Relaxed structures: Cr(110) on TaN(10−10) (tungsten carbide structure)

The metal film is strained to fit the substrate, and the learned potential PET-MAD placed it. DFT then relaxed the substrate's upper half and the film's two nearest planes, with the rest of the film rigid.

The substrate's slab alone (36 N and 36 Ta atoms), relaxed in r2SCAN+rVV10:
72
Lattice="-8.7895 0 0 2.9298 -8.6401 0 0 0 27.3049" pbc="T T F"
N -5.885 -5.778 5.5
N -2.955 -5.778 5.5
N -0.025 -5.778 5.5
N -5.885 -2.898 5.5
N -2.955 -2.898 5.5
N -0.025 -2.898 5.5
N -5.885 -0.018 5.5
N -2.955 -0.018 5.5
N -0.025 -0.018 5.5
Ta -4.418 -7.217 5.959
Ta -1.488 -7.217 5.959
Ta 1.441 -7.217 5.959
Ta -4.418 -4.337 5.959
Ta -1.488 -4.337 5.959
Ta 1.441 -4.337 5.959
Ta -7.348 -1.457 5.959
Ta -4.418 -1.457 5.959
Ta -1.488 -1.457 5.959
Ta -5.859 -5.761 8.303
Ta -2.93 -5.761 8.303
Ta 0 -5.761 8.303
Ta -5.859 -2.881 8.303
Ta -2.93 -2.881 8.303
Ta 0 -2.881 8.303
Ta -5.859 -0.001 8.303
Ta -2.93 -0.001 8.303
Ta 0 -0.001 8.303
N -4.395 -7.2 9.175
N -1.465 -7.2 9.175
N 1.465 -7.2 9.175
N -4.395 -4.32 9.175
N -1.465 -4.32 9.175
N 1.465 -4.32 9.175
N -7.325 -1.44 9.175
N -4.395 -1.44 9.175
N -1.465 -1.44 9.175
Ta -4.395 -5.76 10.866
Ta -1.465 -5.76 10.866
Ta 1.465 -5.76 10.866
Ta -7.324 -2.88 10.866
Ta -4.395 -2.88 10.866
Ta -1.465 -2.88 10.866
Ta -7.324 0 10.866
Ta -4.395 0 10.866
Ta -1.465 0 10.866
N -5.859 -7.2 11.704
N -2.93 -7.2 11.704
N 0 -7.2 11.704
N -5.859 -4.32 11.704
N -2.929 -4.32 11.704
N 0 -4.32 11.704
N -5.859 -1.44 11.704
N -2.929 -1.44 11.704
N 0 -1.44 11.704
Ta -5.859 -5.761 13.458
Ta -2.929 -5.761 13.458
Ta 0 -5.761 13.458
Ta -5.859 -2.881 13.458
Ta -2.929 -2.881 13.458
Ta 0 -2.881 13.458
Ta -5.859 -0.001 13.458
Ta -2.929 -0.001 13.458
Ta 0 -0.001 13.458
N -4.395 -7.201 14.061
N -1.465 -7.201 14.061
N 1.465 -7.201 14.061
N -4.395 -4.321 14.061
N -1.465 -4.321 14.061
N 1.465 -4.321 14.061
N -7.324 -1.44 14.061
N -4.395 -1.44 14.061
N -1.465 -1.44 14.061

The strained film alone (48 Cr atoms), relaxed in r2SCAN+rVV10:
48
Lattice="-8.7895 0 0 2.9298 -8.6401 0 0 0 27.3049" pbc="T T F"
Cr -1.838 -8.274 16.333
Cr -4.279 -7.554 16.333
Cr 2.069 -6.834 16.333
Cr -0.373 -6.114 16.333
Cr -2.814 -5.394 16.333
Cr -5.256 -4.674 16.333
Cr 1.092 -3.954 16.333
Cr -1.349 -3.234 16.333
Cr -3.791 -2.514 16.333
Cr -6.232 -1.794 16.333
Cr 0.116 -1.074 16.333
Cr -2.326 -0.354 16.333
Cr 2.557 -8.274 18.412
Cr 0.115 -7.554 18.412
Cr -2.326 -6.834 18.412
Cr -4.768 -6.114 18.412
Cr 1.58 -5.394 18.412
Cr -0.861 -4.674 18.412
Cr -3.303 -3.954 18.412
Cr -5.744 -3.234 18.412
Cr 0.604 -2.514 18.412
Cr -1.838 -1.794 18.412
Cr -4.279 -1.074 18.412
Cr -6.721 -0.354 18.412
Cr -1.838 -8.274 20.496
Cr -4.28 -7.554 20.495
Cr 2.068 -6.834 20.496
Cr -0.373 -6.114 20.495
Cr -2.815 -5.394 20.496
Cr -5.256 -4.674 20.495
Cr 1.092 -3.954 20.496
Cr -1.35 -3.234 20.495
Cr -3.791 -2.514 20.496
Cr -6.233 -1.794 20.495
Cr 0.115 -1.074 20.496
Cr -2.326 -0.354 20.495
Cr 2.557 -8.274 22.578
Cr 0.115 -7.554 22.578
Cr -2.326 -6.834 22.578
Cr -4.768 -6.114 22.578
Cr 1.58 -5.394 22.578
Cr -0.861 -4.674 22.578
Cr -3.303 -3.954 22.578
Cr -5.744 -3.234 22.578
Cr 0.603 -2.514 22.578
Cr -1.838 -1.794 22.578
Cr -4.279 -1.074 22.578
Cr -6.721 -0.354 22.578
